Relaxed surfaces of Rh3Te4 (C2/m)

Miller indices refer to the conventional cell with roughly a = 13.0 Å, b = 4.0 Å, c = 6.8 Å, beta = 119.0°. A slab's termination, or an adsorbate's site, needn't be the most stable one. Unless it was free, the lattice is the bulk crystal's, which may come from another functional.

A (20-1) slab (6 Rh and 8 Te atoms), relaxed in RPBE:
14
Lattice="4.0523 0 0 2.0261 6.8358 0 0 0 23.5436" pbc="T T F"
Te 2.026 0.958 7.182
Te 2.026 4.488 7.552
Rh 4.052 2.754 7.71
Rh 4.052 0.136 8.931
Te 4.052 2.499 10.24
Rh 2.026 4.173 10.294
Te 4.052 6.133 10.541
Te 2.026 4.54 13.003
Rh 4.052 6.5 13.25
Te 4.052 1.338 13.304
Rh 4.052 3.701 14.612
Rh 4.052 1.083 15.834
Te 4.052 6.185 15.992
Te 2.026 2.879 16.362

A (20-1) slab with C added as an adsorbate (1 C, 12 Rh and 16 Te atoms), relaxed in RPBE with the first 14 atoms held:
29
Lattice="2.0261 6.8358 0 -8.1046 0 0 0 0 23.5436" pbc="T T F"
Te -6.078 0.958 5.932
Te -2.026 0.958 5.932
Te -6.078 4.488 6.302
Te -2.026 4.488 6.302
Rh -4.052 2.754 6.46
Rh 0 2.754 6.46
Rh -4.052 0.136 7.681
Rh 0 0.136 7.681
Te -4.052 2.499 8.99
Te 0 2.499 8.99
Rh -6.078 4.173 9.044
Rh -2.026 4.173 9.044
Te -4.052 6.133 9.291
Te 0 6.133 9.291
Te -2.059 4.563 11.721
Te -6.022 4.485 11.811
Te -0.037 1.298 11.916
Rh -4.056 6.514 11.969
Te -4.014 1.323 12.143
Rh 0.029 6.443 12.055
Rh 0.011 3.642 13.443
Rh -3.897 3.749 13.51
Rh 0.002 1.003 14.48
C -7.073 2.574 14.637
Rh -3.839 0.961 14.696
Te -3.943 6.254 14.69
Te 0.061 5.967 14.842
Te -1.96 2.845 15.224
Te -5.284 2.955 15.665

A (20-1) slab with C added as an adsorbate (1 C, 12 Rh and 16 Te atoms), relaxed in RPBE with the first 14 atoms held:
29
Lattice="2.0261 6.8358 0 -8.1046 0 0 0 0 23.5436" pbc="T T F"
Te -6.078 0.958 5.932
Te -2.026 0.958 5.932
Te -6.078 4.488 6.302
Te -2.026 4.488 6.302
Rh -4.052 2.754 6.46
Rh 0 2.754 6.46
Rh -4.052 0.136 7.681
Rh 0 0.136 7.681
Te -4.052 2.499 8.99
Te 0 2.499 8.99
Rh -6.078 4.173 9.044
Rh -2.026 4.173 9.044
Te -4.052 6.133 9.291
Te 0 6.133 9.291
Te -2.009 4.603 11.7
Te -6.059 4.501 11.75
Te -4.079 1.256 12.046
Rh -0.001 6.406 11.961
Te -0.04 1.283 12.138
Rh -4.062 6.388 12.083
Rh -0.794 3.268 13.667
Rh -3.701 3.506 13.652
Rh -3.458 0.9 14.548
Rh -7.446 0.916 14.636
C -2.278 2.461 14.552
Te 0.562 6.031 14.612
Te -3.567 5.949 14.792
Te -5.397 2.471 15.488
Te -0.745 2.487 16.217

A (20-1) slab (12 Rh and 16 Te atoms), relaxed in RPBE with the first 14 atoms held:
28
Lattice="2.0261 6.8358 0 -8.1046 0 0 0 0 23.5436" pbc="T T F"
Te -6.078 0.958 5.932
Te -2.026 0.958 5.932
Te -6.078 4.488 6.302
Te -2.026 4.488 6.302
Rh -4.052 2.754 6.46
Rh 0 2.754 6.46
Rh -4.052 0.136 7.681
Rh 0 0.136 7.681
Te -4.052 2.499 8.99
Te 0 2.499 8.99
Rh -6.078 4.173 9.044
Rh -2.026 4.173 9.044
Te -4.052 6.133 9.291
Te 0 6.133 9.291
Te -6.066 4.536 11.751
Te -2.013 4.538 11.75
Te -4.044 1.336 12.048
Rh -4.045 6.5 11.998
Rh 0.006 6.5 11.997
Te 0.008 1.335 12.05
Rh -4.036 3.699 13.356
Rh 0.014 3.698 13.358
Rh -4.03 1.08 14.579
Rh 0.023 1.08 14.58
Te -4.031 6.182 14.738
Te 0.021 6.182 14.739
Te -6.057 2.869 15.104
Te -2.005 2.868 15.104

A (20-1) slab with CH3 added as an adsorbate (1 C, 3 H, 12 Rh and 16 Te atoms), relaxed in RPBE with the first 14 atoms held:
32
Lattice="2.0261 6.8358 0 -8.1046 0 0 0 0 23.5436" pbc="T T F"
Te -6.078 0.958 5.932
Te -2.026 0.958 5.932
Te -6.078 4.488 6.302
Te -2.026 4.488 6.302
Rh -4.052 2.754 6.46
Rh 0 2.754 6.46
Rh -4.052 0.136 7.681
Rh 0 0.136 7.681
Te -4.052 2.499 8.99
Te 0 2.499 8.99
Rh -6.078 4.173 9.044
Rh -2.026 4.173 9.044
Te -4.052 6.133 9.291
Te 0 6.133 9.291
Te -6.055 4.543 11.739
Te -2.057 4.555 11.744
Te 0.001 1.378 12.036
Rh -4.096 6.499 11.998
Rh 0.062 6.479 12.02
Te -4.039 1.304 12.138
Rh -0.013 3.776 13.321
Rh -4.044 3.689 13.365
Rh 0.003 1.216 14.572
Te -4.075 6.288 14.697
Te 0.028 6.307 14.706
Rh -4.051 1.196 14.868
Te -6.104 3.031 15.127
Te -2.001 3.017 15.137
C -4.051 0.768 16.989
H -2.024 6.52 17.159
H -4.947 1.206 17.446
H -3.158 1.208 17.452

A (20-1) slab with CH3 added as an adsorbate (1 C, 3 H, 12 Rh and 16 Te atoms), relaxed in RPBE with the first 14 atoms held:
32
Lattice="2.0261 6.8358 0 -8.1046 0 0 0 0 23.5436" pbc="T T F"
Te -6.078 0.958 5.932
Te -2.026 0.958 5.932
Te -6.078 4.488 6.302
Te -2.026 4.488 6.302
Rh -4.052 2.754 6.46
Rh 0 2.754 6.46
Rh -4.052 0.136 7.681
Rh 0 0.136 7.681
Te -4.052 2.499 8.99
Te 0 2.499 8.99
Rh -6.078 4.173 9.044
Rh -2.026 4.173 9.044
Te -4.052 6.133 9.291
Te 0 6.133 9.291
Te -6.075 4.556 11.746
Te -2.028 4.56 11.748
Rh -4.057 6.546 12.01
Rh 0.008 6.519 11.988
Te -4.035 1.358 12.07
Te -0.011 1.365 12.062
Rh -4.018 3.736 13.378
Rh -0.036 3.729 13.376
Rh -4.025 1.044 14.63
Rh -0.027 1.035 14.614
Te -4.038 6.16 14.737
Te -0.011 6.175 14.713
Te -6.079 2.802 14.978
Te -2.022 2.856 15.146
C -6.082 3.565 17.042
H -5.172 4.156 17.181
H 1.129 4.181 17.174
H -6.096 2.695 17.705
